Relaxed structures: P6/mmm VB2(10-12) on P3121 Te(10-10)

3 cells of VB2(10-12) on 2 of Te(10-10), with [10-1-1] along [0001]; the film is strained by −0.3% and −0.5% in the plane and +0.3% along its normal. The learned potential PET-MAD placed the film on the substrate, for up to three pairs of terminations. DFT then relaxed up to 6 Å on each side of the interface, with the rest of the substrate held and the rest of the film rigid, and the same atoms of each slab alone.

The interface (48 B, 36 Te and 24 V atoms), relaxed in r2SCAN+rVV10:
108
Lattice="0 5.9503 0 -8.9331 0 0 0 0 46.08" pbc="T T F"
Te -6.184 5.838 6.689
Te -1.718 5.838 6.689
Te -7.864 1.902 7.602
Te -3.398 1.902 7.602
Te -6.116 3.876 8.714
Te -1.65 3.876 8.714
Te -8.361 5.936 10.61
Te -3.894 5.936 10.61
Te -5.651 1.983 11.623
Te -1.185 1.983 11.623
Te -8.341 3.967 12.649
Te -3.874 3.967 12.649
Te -6.107 0 14.465
Te -1.641 0 14.465
Te -7.885 1.983 15.491
Te -3.418 1.983 15.491
Te -6.107 3.967 16.517
Te -1.641 3.967 16.517
Te -8.341 0 18.333
Te -3.874 0 18.333
Te -5.651 1.983 19.359
Te -1.185 1.983 19.359
Te -8.341 3.967 20.385
Te -3.874 3.967 20.385
Te -6.107 0 22.201
Te -1.641 0 22.201
Te -7.885 1.983 23.227
Te -3.418 1.983 23.227
Te -6.069 3.941 24.178
Te -1.454 4.334 24.474
Te -4.3 0.789 25.589
Te -8.486 5.8 26.011
Te -0.029 2.373 27.436
Te -3.646 2.761 27.519
Te -6.167 0.196 28.339
Te -1.877 5.564 28.483
V -1.777 1.925 29.648
V -7.72 1.918 29.703
V -4.752 1.933 29.728
B -1.776 4.044 30.076
B -7.731 4.076 30.102
B -4.747 4.081 30.126
B -6.243 3.353 30.344
B -3.267 3.36 30.443
B -0.275 3.36 30.398
V -6.235 5.527 30.928
V -0.306 5.521 30.948
V -3.26 5.52 30.985
B -3.267 1.826 31.315
B -0.284 1.829 31.296
B -6.241 1.852 31.346
B -7.732 1.071 31.732
B -1.775 1.09 31.738
B -4.755 1.074 31.754
V -7.734 3.304 32.25
V -1.773 3.307 32.245
V -4.754 3.301 32.257
B -7.73 5.547 32.631
B -4.757 5.547 32.644
B -1.775 5.547 32.622
B -6.245 4.805 33.081
B -3.262 4.813 33.08
B -0.288 4.811 33.07
V -6.244 1.083 33.514
V -3.262 1.093 33.515
V -0.289 1.092 33.503
B -3.263 3.325 33.949
B -0.288 3.326 33.946
B -6.244 3.329 33.962
B -7.734 2.586 34.377
B -4.753 2.587 34.38
B -1.775 2.588 34.38
V -7.732 4.815 34.815
V -4.754 4.815 34.815
V -1.777 4.815 34.815
B -7.732 1.108 35.245
B -4.754 1.108 35.245
B -1.777 1.108 35.245
B -6.244 0.37 35.673
B -3.266 0.37 35.673
B -0.288 0.37 35.673
V -6.243 2.586 36.107
V -3.266 2.586 36.107
V -0.288 2.586 36.107
B -6.243 4.828 36.529
B -3.265 4.828 36.529
B -0.288 4.828 36.529
B -7.732 4.066 36.963
B -4.754 4.066 36.963
B -1.777 4.066 36.963
V -7.732 0.384 37.364
V -4.754 0.384 37.364
V -1.776 0.384 37.364
B -7.732 2.607 37.965
B -4.755 2.607 37.965
B -1.777 2.607 37.965
B -6.244 1.886 38.436
B -3.266 1.886 38.436
B -0.288 1.886 38.436
V -6.244 4.194 38.6
V -3.266 4.194 38.6
V -0.288 4.194 38.6
B -6.243 0.349 39.189
B -3.265 0.349 39.189
B -0.287 0.349 39.189
B -7.732 5.483 39.408
B -4.754 5.483 39.408
B -1.776 5.483 39.408

The strained slab of P6/mmm VB2(10-12) alone (48 B and 24 V atoms), relaxed in r2SCAN+rVV10:
72
Lattice="0 5.9503 0 -8.9331 0 0 0 0 23.04" pbc="T T F"
V -7.733 1.908 6.704
V -4.755 1.908 6.704
V -1.778 1.908 6.704
B -7.733 4.14 6.988
B -4.755 4.14 6.988
B -1.778 4.14 6.988
B -6.244 3.418 7.125
B -3.266 3.418 7.125
B -0.289 3.418 7.125
V -6.244 5.543 7.898
V -3.266 5.543 7.898
V -0.289 5.543 7.898
B -6.244 1.867 8.215
B -3.266 1.867 8.215
B -0.289 1.867 8.215
B -7.733 1.102 8.69
B -4.755 1.102 8.69
B -1.778 1.102 8.69
V -7.733 3.326 9.172
V -4.755 3.326 9.172
V -1.778 3.326 9.172
B -7.733 5.564 9.56
B -4.755 5.564 9.56
B -1.778 5.564 9.56
B -6.244 4.82 9.989
B -3.266 4.82 9.989
B -0.289 4.82 9.989
V -6.244 1.114 10.431
V -3.266 1.114 10.431
V -0.289 1.114 10.431
B -6.244 3.345 10.866
B -3.266 3.345 10.866
B -0.289 3.345 10.866
B -7.733 2.612 11.301
B -4.755 2.612 11.301
B -1.777 2.612 11.301
V -7.733 4.841 11.737
V -4.755 4.841 11.737
V -1.777 4.841 11.737
B -7.733 1.134 12.167
B -4.755 1.134 12.167
B -1.777 1.134 12.167
B -6.244 0.395 12.595
B -3.267 0.395 12.595
B -0.289 0.395 12.595
V -6.244 2.612 13.029
V -3.266 2.612 13.029
V -0.289 2.612 13.029
B -6.244 4.853 13.451
B -3.266 4.853 13.451
B -0.288 4.853 13.451
B -7.733 4.092 13.885
B -4.755 4.092 13.885
B -1.777 4.092 13.885
V -7.732 0.41 14.286
V -4.755 0.41 14.286
V -1.777 0.41 14.286
B -7.733 2.633 14.886
B -4.755 2.633 14.886
B -1.778 2.633 14.886
B -6.244 1.912 15.358
B -3.267 1.912 15.358
B -0.289 1.912 15.358
V -6.244 4.219 15.522
V -3.267 4.219 15.522
V -0.289 4.219 15.522
B -6.244 0.375 16.111
B -3.266 0.375 16.111
B -0.288 0.375 16.111
B -7.732 5.508 16.33
B -4.755 5.508 16.33
B -1.777 5.508 16.33
